Relaxed surfaces of BaLa2O2 (P-3m1)

Miller indices refer to the conventional cell with roughly a = 3.9 Å, c = 8.3 Å. A slab's termination, or an adsorbate's site, needn't be the most stable one. Unless it was free, the lattice is the bulk crystal's, which may come from another functional.

A (0001) slab (2 Ba, 4 La and 4 O atoms, net moment 0.2 μB), relaxed in r2SCAN with the first 5 atoms held:
10
Lattice="3.7997 0 0 -1.8998 3.2906 0 0 0 33.3615" pbc="T T F"
La 0 2.194 14.521
O 1.9 1.097 15.814
Ba 0 0 17.548
O 0 2.194 19.282
La 1.9 1.097 20.574
Ba 0 0 7.961
O 0 2.194 9.597
La 1.9 1.097 10.909
La 0 2.194 24.246
O 1.9 1.097 24.871
